Relaxed structures from a DFT study of the reaction NH2* + H* → NH3(g) (recombinative desorption) at two neighbouring top atoms (Ga-NH2 and Ga-H) on otherwise H-covered GaN(0001), with one Si atom in the nearest like top site that isn't bonded to the site

They can include metastable forms and reference structures, such as a clean host or a free molecule. Learned potentials proposed many of the starting structures, and made any amorphous part.

A slab (B3F9Ga47H19N49Si, net moment 1 μB), relaxed in r2SCAN+rVV10 with the first 45 atoms held:
128
Lattice="11.0051 0 0 -5.5026 9.5307 0 0 0 25" pbc="T T F"
F 3.091 1.156 6
F 8.459 2.099 6
F -0.544 3.099 6
F -2.412 4.332 6
F 2.956 5.276 6
F 4.958 6.276 6
F 3.091 7.509 6
F -2.546 8.453 6
F -0.544 9.453 6
B 3.668 0 6.457
B -1.834 3.177 6.457
B 3.668 6.354 6.457
H 9.171 0 6.987
H 0.917 1.588 6.987
H 6.42 1.588 6.987
H 3.668 3.177 6.987
H 0.917 4.765 6.987
H 6.42 4.765 6.987
H -1.834 6.354 6.987
H -4.585 7.942 6.987
H 0.917 7.942 6.987
N 3.668 0 7.997
N 9.171 0 7.997
N 0.917 1.588 7.997
N 6.42 1.588 7.997
N -1.834 3.177 7.997
N 3.668 3.177 7.997
N 0.917 4.765 7.997
N 6.42 4.765 7.997
N -1.834 6.354 7.997
N 3.668 6.354 7.997
N -4.585 7.942 7.997
N 0.917 7.942 7.997
Ga 1.834 0 8.635
Ga 7.337 0 8.635
Ga -0.917 1.588 8.635
Ga 4.586 1.588 8.635
Ga 1.834 3.177 8.635
Ga 7.337 3.177 8.635
Ga -0.917 4.765 8.635
Ga 4.585 4.765 8.635
Ga -3.668 6.354 8.635
Ga 1.834 6.354 8.635
Ga -0.917 7.942 8.635
Ga 4.585 7.942 8.635
N 4.583 1.595 10.575
N 10.089 1.583 10.582
N 1.831 3.18 10.567
N 7.336 3.192 10.575
N -0.913 4.779 10.587
N 4.586 4.765 10.577
N -3.668 6.356 10.575
N 1.831 6.355 10.584
N -0.914 7.934 10.576
N 4.591 7.938 10.58
N -3.679 9.526 10.576
N 1.838 9.514 10.559
Ga 0.922 1.586 11.224
Ga 6.433 1.584 11.169
Ga -1.827 3.184 11.214
Ga 3.665 3.188 11.223
Ga 0.921 4.771 11.239
Ga 6.409 4.777 11.234
Ga -1.837 6.363 11.247
Ga 3.667 6.352 11.241
Ga 0.909 7.933 11.242
Ga 6.416 7.941 11.247
Ga -1.841 9.52 11.206
Ga 3.673 9.517 11.22
N 6.454 1.578 13.084
N 0.923 1.587 13.159
N -1.827 3.188 13.186
N 3.661 3.181 13.163
N 0.926 4.769 13.18
N 6.4 4.776 13.182
N 3.668 6.342 13.196
N -1.841 6.377 13.194
N 0.901 7.942 13.188
N 6.418 7.937 13.186
N -1.841 9.526 13.152
N 3.669 9.507 13.156
Ga 4.619 1.585 13.677
Ga 7.308 3.177 13.726
Ga 10.1 1.551 13.772
Ga 1.827 3.174 13.836
Ga -0.897 4.81 13.81
Ga -3.674 9.529 13.833
Ga 1.84 9.522 13.782
Ga 4.569 4.755 13.878
Ga 1.834 6.362 13.866
Ga 7.329 6.356 13.871
Ga 4.587 7.928 13.864
Ga -0.928 7.964 13.879
N 4.819 1.588 15.585
N 7.292 0.106 15.723
N 10.077 1.564 15.723
N 7.283 3.06 15.719
N 1.841 0.03 15.767
N 1.843 3.157 15.77
N -0.928 4.79 15.779
N 7.31 6.32 15.792
N 1.79 6.389 15.792
N -0.961 8.009 15.845
N 4.57 7.957 15.791
N 4.562 4.686 15.851
Ga 9.169 3.17 16.006
Si 6.459 1.565 16.204
Ga 3.67 0.146 16.356
Ga 3.676 3.028 16.361
Ga 0.882 1.591 16.48
Ga 0.94 4.77 16.52
Ga 6.399 4.755 16.532
Ga -1.878 6.384 16.545
Ga 3.639 6.352 16.546
Ga 6.414 7.943 16.513
Ga 0.892 7.977 16.524
Ga 3.649 9.528 16.504
H 6.399 1.589 17.691
N 3.568 1.586 17.844
H 9.071 0.102 18.046
H 0.75 1.607 18.031
H 6.53 4.571 18.067
H 0.91 4.705 18.071
H -1.833 6.339 18.094
H -4.527 7.991 18.065
H 0.943 8.113 18.068
H 4.409 1.583 18.417
H 2.771 1.586 18.476

A slab (B3F9Ga47H16N48Si, net moment 1 μB), relaxed in r2SCAN+rVV10 with the first 45 atoms held:
124
Lattice="11.0051 0 0 -5.5026 9.5307 0 0 0 25" pbc="T T F"
F 3.091 1.156 6
F 8.459 2.099 6
F -0.544 3.099 6
F -2.412 4.332 6
F 2.956 5.276 6
F 4.958 6.276 6
F 3.091 7.509 6
F -2.546 8.453 6
F -0.544 9.453 6
B 3.668 0 6.457
B -1.834 3.177 6.457
B 3.668 6.354 6.457
H 9.171 0 6.987
H 0.917 1.588 6.987
H 6.42 1.588 6.987
H 3.668 3.177 6.987
H 0.917 4.765 6.987
H 6.42 4.765 6.987
H -1.834 6.354 6.987
H -4.585 7.942 6.987
H 0.917 7.942 6.987
N 3.668 0 7.997
N 9.171 0 7.997
N 0.917 1.588 7.997
N 6.42 1.588 7.997
N -1.834 3.177 7.997
N 3.668 3.177 7.997
N 0.917 4.765 7.997
N 6.42 4.765 7.997
N -1.834 6.354 7.997
N 3.668 6.354 7.997
N -4.585 7.942 7.997
N 0.917 7.942 7.997
Ga 1.834 0 8.635
Ga 7.337 0 8.635
Ga -0.917 1.588 8.635
Ga 4.586 1.588 8.635
Ga 1.834 3.177 8.635
Ga 7.337 3.177 8.635
Ga -0.917 4.765 8.635
Ga 4.585 4.765 8.635
Ga -3.668 6.354 8.635
Ga 1.834 6.354 8.635
Ga -0.917 7.942 8.635
Ga 4.585 7.942 8.635
N -0.914 1.584 10.582
N 4.584 1.593 10.572
N 1.834 3.177 10.568
N 7.335 3.183 10.578
N -0.917 4.773 10.582
N 4.587 4.762 10.582
N -3.669 6.356 10.57
N 1.83 6.356 10.583
N -0.915 7.936 10.576
N 4.59 7.943 10.584
N -3.674 9.528 10.576
N 1.836 9.524 10.562
Ga 0.923 1.584 11.231
Ga 6.42 1.586 11.196
Ga -1.83 3.179 11.22
Ga 3.668 3.176 11.227
Ga 0.916 4.766 11.225
Ga 6.418 4.772 11.228
Ga -1.836 6.36 11.238
Ga 3.668 6.353 11.231
Ga -4.582 7.945 11.24
Ga 0.909 7.942 11.232
Ga -1.836 9.527 11.219
Ga 3.669 9.528 11.222
N 6.428 1.58 13.118
N 3.67 0.001 13.163
N 0.929 1.585 13.166
N -1.831 3.177 13.193
N 3.666 3.167 13.166
N 0.915 4.767 13.162
N 6.417 4.768 13.173
N 3.668 6.348 13.201
N -1.843 6.367 13.175
N -4.576 7.942 13.178
N 0.907 7.955 13.172
N 3.662 9.525 13.162
Ga 7.332 0.004 13.807
Ga -0.892 1.557 13.799
Ga 4.599 1.579 13.78
Ga 1.832 3.178 13.838
Ga 7.308 3.166 13.753
Ga 4.591 4.731 13.823
Ga -0.908 4.801 13.808
Ga 1.798 6.362 13.807
Ga 4.605 7.964 13.812
Ga 1.847 0.001 13.855
Ga -3.669 6.356 13.865
Ga -0.929 7.953 13.864
N 7.275 0.119 15.747
N 4.767 1.599 15.711
N 7.273 3.063 15.749
N 10.092 1.553 15.763
N 1.843 3.189 15.753
N 4.584 4.735 15.806
N -0.93 4.77 15.769
N 7.32 6.324 15.779
N 1.795 6.383 15.766
N -0.924 7.937 15.788
N 4.567 7.975 15.772
N -3.652 9.526 15.779
Ga 9.169 3.155 16.033
Ga 3.652 6.354 16.056
Si 6.427 1.573 16.285
Ga 3.688 0.025 16.528
Ga 9.137 0.015 16.522
Ga 0.959 1.592 16.54
Ga 3.654 3.094 16.53
Ga 0.923 4.748 16.518
Ga 6.416 4.769 16.531
Ga -1.86 6.371 16.532
Ga -4.568 7.941 16.522
Ga 0.879 7.981 16.522
H 6.438 1.593 17.765
H 9.074 0.013 18.066
H 6.482 4.639 18.071
H 0.912 4.803 18.064
H -1.838 6.311 18.078
H 6.367 7.912 18.07
H 1.003 8.019 18.062
